Relaxed structures: amorphous Ta50Ti43Nb7 oxide

A learned potential made each cell by melting and quenching, and DFT then relaxed it at 0 K.

A cell of the glass, with its volume free (NbO68Ta15Ti14), relaxed in r2SCAN+rVV10:
98
Lattice="10.8 0 0 0 10.8 0 0 0 10.8" pbc="T T T"
O 5.159 4.045 0.225
O 10.146 5.016 0.349
O 1.07 8.121 0.321
O 5.94 8.407 0.312
Ti 7.866 0.262 0.568
O 1.573 1.145 0.657
Ti 8.391 4.804 0.653
Ti 5.939 2.405 0.825
O 9.416 1.091 0.906
O 7.262 6.219 1.029
O 4.341 1.562 1.319
Ti 3.703 4.757 1.339
O 3.021 9.457 1.312
O 1.616 5.701 1.352
O 3.905 6.575 1.61
Ti 0.162 1.421 1.777
Ta 2.373 7.733 1.837
Ta 7.007 7.878 1.814
O 6.997 1.569 2.033
O 7.582 9.901 2.003
O 2.636 3.618 2.234
Nb 3.684 0.144 2.299
O 8.279 4.033 2.302
O 8.881 7.796 2.289
O 0.101 3.075 2.493
O 5.085 3.86 2.637
Ti 1.129 4.56 2.781
O 5.261 10.301 2.852
O 0.828 7.684 3.023
O 0.429 0.224 3.104
O 10.359 5.494 3.372
O 6.115 7.324 3.376
Ta 7.001 0.349 3.648
O 3.107 8.176 3.616
Ti 9.873 7.418 3.743
Ti 8.832 4.54 3.937
O 3.134 0.781 3.973
O 8.737 0.804 4.125
O 2.159 5.475 4.193
Ta 5.206 3.486 4.406
O 5.991 1.738 4.527
O 8.377 6.323 4.458
O 6.936 4.361 4.599
O 9.815 9.157 4.59
Ti 1.978 7.269 4.723
Ti 6.472 6.227 4.811
Ta 10.47 0.049 4.852
O 6.772 9.738 4.945
O 0.907 2.093 5.044
O 4.763 5.298 5.21
O 3.468 3.1 5.271
O 9.5 3.503 5.272
O 0.235 7.129 5.425
O 1.426 10.436 5.703
Ta 2.522 1.206 5.778
Ti 2.91 4.932 6.027
O 6.805 7.19 6.289
O 2.614 6.739 6.38
O 9.916 1.01 6.559
Ta 10.769 2.987 6.573
O 1.017 4.622 6.557
Ta 6.758 9.177 6.756
O 3.968 0.885 7.005
O 8.641 9.491 7.129
Ti 0.3 6.637 7.224
O 7.167 4.693 7.294
O 9.345 6.494 7.409
O 5.008 8.669 7.414
O 6.398 0.094 7.51
O 1.546 1.954 7.469
O 3.493 4.366 7.645
O 0.552 8.366 7.864
O 9.67 3.528 8.049
Ti 7.644 6.376 8.011
Ta 9.089 0.164 8.265
O 8.028 1.673 8.405
Ta 5.06 0.975 8.625
O 5.761 2.98 8.624
O 7.08 8.075 8.644
Ta 7.846 3.558 8.662
O 5.409 6.132 8.994
O 1.004 6.177 9.003
O 10.663 0.661 9.116
Ta 4.558 4.494 9.161
Ta 5.19 8.259 9.302
O 2.08 10.273 9.308
O 3.514 1.889 9.422
Ta 1.663 8.48 9.398
Ta 1.627 1.446 9.513
O 8.132 5.369 9.482
O 3.359 7.693 9.488
O 4.736 10.138 9.479
O 0.993 3.232 9.849
O 8.375 10.166 9.887
O 3.033 4.824 10.303
Ti 0.994 4.985 10.346
O 6.311 1.079 10.413
O 7.642 3.265 10.634

A cell of the glass, with its volume free (Nb2O71Ta16Ti13), relaxed in r2SCAN+rVV10:
102
Lattice="11.0492 0 0 0 11.0492 0 0 0 11.0492" pbc="T T T"
Ta 2.91 6.024 0.032
O 0.117 2.608 0.099
O 7.292 7.211 0.066
O 2.329 4.264 0.186
O 7.638 0.139 0.402
O 9.444 8.232 0.621
O 1.19 6.699 0.829
O 5.639 9.217 0.847
Ta 7.51 9.253 0.77
O 3.371 10.585 1.25
O 3.853 7.009 1.347
Ta 0.264 8.232 1.295
Nb 8.405 6.213 1.445
O 6.38 2.59 1.533
O 9.765 4.121 1.528
Ta 3.937 8.886 1.811
O 10.043 0.796 2.144
O 1.669 2.478 2.187
Ta 10.714 2.529 2.164
O 7.192 5.104 2.277
O 10.109 6.626 2.32
O 7.516 7.718 2.35
O 4.218 4.439 2.414
O 1.993 8.666 2.419
O 8.011 10.037 2.533
Ti 5.923 3.829 2.666
O 10.675 9.104 2.955
O 1.162 5.298 3.237
O 8.916 2.543 3.447
Ti 8.718 0.558 3.547
O 4.713 9.057 3.461
O 1.604 0.056 3.583
Ti 2.907 4.951 3.603
O 4.05 1.463 3.685
Ta 2.179 1.812 3.886
Ti 7.944 8.639 3.922
O 6.927 0.827 3.956
Ti 10.786 6.164 3.962
O 0.234 2.534 4.058
Ta 1.029 9.424 4.188
O 5.901 3.342 4.488
O 3.44 6.336 4.55
O 9.736 4.853 4.56
O 9.071 7.337 4.655
O 8.965 10.015 4.69
Ti 5.482 1.37 4.771
O 2.629 3.595 4.823
O 0.812 7.5 4.844
O 2.762 9.04 5.1
Ta 9.612 3.043 5.247
O 6.648 8.493 5.177
Ti 4.863 9.04 5.335
O 9.443 1.084 5.41
O 0.346 10.224 5.839
O 5.086 10.773 5.831
O 1.983 1.499 5.907
O 7.064 5.723 5.945
Ta 2.528 7.288 6.013
O 8.086 3.278 6.302
Ta 6.257 4.081 6.441
O 0.066 3.406 6.461
O 1.622 5.543 6.482
Ta 8.595 6.8 6.486
O 5.635 2.033 6.597
O 4.251 7.841 6.635
Ta 9.356 10.441 6.582
Ti 1.822 3.405 6.665
O 4.346 4.41 6.76
O 10.094 5.884 7.047
O 9.25 8.588 6.985
O 7.582 10.716 7.163
Ti 1.084 0.418 7.289
O 1.448 7.812 7.537
Nb 6 0.532 7.756
O 10.404 0.314 7.874
O 1.415 2.087 8.17
Ta 0.673 5.903 8.24
O 7.749 6.863 8.23
O 6.261 4.13 8.324
O 2.189 4.385 8.409
O 1.927 10.328 8.381
Ti 4.427 4.309 8.665
O 4.623 10.795 8.708
O 6.715 1.475 9.082
O 10.559 7.253 9.195
O 3.763 2.849 9.432
O 0.013 4.428 9.37
Ti 1.741 8.74 9.355
O 2.014 6.735 9.527
Ta 8.711 7.496 9.701
Ta 1.741 2.953 9.914
O 4.365 5.639 9.924
O 8.032 9.244 9.863
O 3.273 9.022 10.256
Ta 3.667 0.022 10.457
O 2.201 1.178 10.486
O 8.343 2.846 10.543
Ti 9.743 3.866 10.711
O 9.03 5.677 10.705
O 0.724 9.24 10.821
O 5.1 1.007 10.982
Ti 6.893 1.654 11.009

A cell of the glass, with its volume free (Nb3O71Ta15Ti13), relaxed in r2SCAN+rVV10:
102
Lattice="10.8514 0 0 0 10.8514 0 0 0 10.8514" pbc="T T T"
O 2.983 2.043 0.022
O 2.229 8.184 0.223
O 5.312 0.824 0.328
Ti 2.54 3.715 0.407
O 6.718 6.276 0.537
O 10.45 6.879 0.516
Nb 4.09 8.1 0.51
Ta 7.16 1.652 0.601
Ta 1.376 9.873 0.606
O 9.025 1.896 0.768
Ti 5.359 4.804 0.821
O 3.381 10.297 1.005
O 6.572 3.421 1.066
O 4.265 6.383 1.079
O 5.69 8.999 1.285
Ta 10.662 2.547 1.419
O 0.684 0.696 1.573
O 10.076 4.368 1.556
O 3.909 4.017 1.76
Ti 7.231 7.678 1.919
O 1.62 3.382 2.07
Ta 10.37 6.085 2.245
O 6.775 0.768 2.277
Ta 5.08 10.743 2.253
O 8.537 6.522 2.426
O 1.058 9.285 2.433
O 1.428 6.399 2.559
O 8.255 9.109 2.552
O 3.544 8.257 2.675
O 4.05 1.343 2.778
O 10.116 2.307 3.335
Ta 3.111 2.965 3.339
O 6.176 7.263 3.323
Ti 0.91 0.108 3.494
Ta 2.011 7.894 3.571
O 1.793 1.596 3.877
O 10.471 7.642 3.859
O 4.979 3.458 3.969
O 10.277 5.03 4.096
Ti 9.043 9.129 4.139
O 5.253 10.195 4.092
O 10.213 10.513 4.266
O 7.783 3.514 4.532
O 2.083 9.823 4.64
Nb 9.664 3.258 4.844
O 2.665 3.939 4.862
Ti 6.503 7.126 5.096
O 2.401 7.076 5.24
O 8.323 7.472 5.236
O 7.743 9.92 5.196
Ti 9.869 6.444 5.341
Ta 6.086 3.529 5.398
O 6.085 1.548 5.644
O 6.246 5.484 5.644
Ta 6.075 10.556 5.775
O 0.369 2.989 5.887
O 9.018 1.79 6.109
O 2.885 1.41 6.2
O 5.621 8.325 6.173
Ti 2.603 10.492 6.305
O 9.201 4.95 6.378
O 0.111 7.205 6.45
Ti 2.061 3.078 6.455
O 4.775 3.689 6.987
O 4.529 10.328 6.971
Ta 1.953 6.831 7.128
O 0.912 10.655 7.085
O 7.243 3.347 7.295
O 1.616 4.977 7.319
O 2.708 8.801 7.342
O 3.868 6.674 7.585
O 7.313 0.101 7.669
Ta 8.422 1.802 7.828
Nb 4.572 8.392 7.925
Ti 8.634 4.861 8.102
O 1.701 2.645 8.235
O 9.704 8.973 8.301
O 8.498 6.733 8.435
O 9.596 3.199 8.494
O 6.611 8.603 8.5
Ta 5.618 3.396 8.632
O 4.617 1.709 8.748
Ti 0.219 10.332 8.658
O 1.018 7.427 8.776
O 9.585 0.543 8.851
Ti 0.76 3.968 8.995
O 6.818 5.084 8.963
O 10.235 5.389 9.141
Ta 8.045 9.744 9.085
O 7.065 2.278 9.48
Ta 10.142 7.321 9.54
O 4.201 9.56 9.539
Ti 6.888 6.909 9.625
O 5.009 7.298 9.693
O 1.814 10.828 9.736
Ta 3.812 0.592 10.005
O 1.982 4.896 10.025
O 4.626 4.192 10.104
O 8.239 8.136 10.389
O 10.745 9.311 10.448
O 7.624 10.759 10.538
O 0.612 2.928 10.601

A cell of the glass, with its volume free (Nb2O71Ta16Ti13), relaxed in r2SCAN+rVV10:
102
Lattice="10.9344 0 0 0 10.9344 0 0 0 10.9344" pbc="T T T"
O 9.485 3.472 0.187
O 3.291 6.145 0.191
O 0.786 6.328 0.185
O 8.354 8.838 0.181
Ta 6.313 8.702 0.251
O 0.347 1.462 0.527
Ti 2.11 4.78 0.46
O 6.314 4.028 1.237
O 3.576 10.781 1.189
O 3.484 3.641 1.262
O 4.805 8.385 1.278
Ti 7.737 5.272 1.372
Ta 5.164 2.633 1.468
O 9.666 5.614 1.519
O 2.176 8.445 1.51
O 9.181 0.804 1.654
O 7.24 7.008 1.683
O 6.291 1.197 1.922
O 10.291 8.441 1.854
O 6.98 9.618 1.984
O 1.459 4.546 2.231
Ta 0.299 1.37 2.415
Ta 8.531 8.388 2.373
Nb 3.961 9.481 2.651
O 0.52 10.503 2.729
Ta 7.769 0.409 2.772
O 2.024 1.934 2.765
O 10.245 3.091 2.898
Ti 10.782 5.182 2.906
Ta 0.907 8.622 3.088
Ti 2.868 3.508 3.17
O 4.497 2.585 3.326
O 7.868 4.774 3.256
O 0.711 6.706 3.355
O 4.865 10.793 3.619
O 8.626 9.835 3.718
O 4.808 7.898 3.75
O 8.014 1.865 3.912
O 8.784 7.273 3.942
O 2.565 9.235 3.884
O 3.564 5.103 4.306
O 10.932 1.484 4.609
O 10.031 4.863 4.637
Ti 8.038 5.711 4.728
Ta 9.486 2.826 4.755
O 1.879 3.482 4.829
Ti 4.644 6.543 4.805
O 10.912 8.807 4.798
Ti 4.746 1.075 5.071
O 6.226 5.625 5.262
O 2.983 1.108 5.58
O 5.704 2.574 5.666
O 7.33 8.276 5.796
Ta 9.405 8.504 5.842
Ti 1.374 1.896 6.023
O 8.208 4.159 5.982
O 5.728 10.784 6.012
O 8.72 1.729 6.22
Nb 2.691 4.666 6.204
O 3.494 6.875 6.211
O 10.701 3.207 6.364
O 9.237 6.594 6.381
O 8.702 10.149 6.465
O 1.1 5.638 6.691
Ta 6.256 4.031 6.773
Ta 10.272 5.009 6.835
O 4.439 4.583 6.98
Ta 6.723 9.531 7.043
O 0.331 0.586 7.142
O 2.212 3.149 7.194
O 2.295 9.369 7.337
Ti 9.254 0.783 7.542
O 10.488 8.73 7.498
Ti 3.452 8.013 7.717
O 5.237 8.574 7.694
O 6.935 5.532 7.871
O 7.357 0.206 8.183
O 6.403 2.908 8.319
Ta 0.854 10.046 8.344
O 7.935 8.457 8.493
O 4.579 0.549 8.567
O 9.923 4.783 8.6
O 9.56 2.126 8.778
O 2.552 6.942 8.793
Ti 7.615 6.55 9.138
Ta 6.226 1.298 9.276
O 9.948 10.616 9.315
O 1.95 0.273 9.491
Ti 9.466 8.728 9.58
O 9.597 6.926 9.699
O 0.649 8.745 9.851
O 3.436 9.025 9.898
O 6.172 7.219 10.024
Ta 3.667 10.893 10.19
O 0.918 4.1 10.262
O 5.796 10.278 10.347
Ti 10.241 5.165 10.444
O 8.01 5.316 10.498
O 7.613 1.438 10.578
Ta 9.53 1.727 10.597
O 4.788 1.799 10.685
Ta 2.165 7.624 10.655
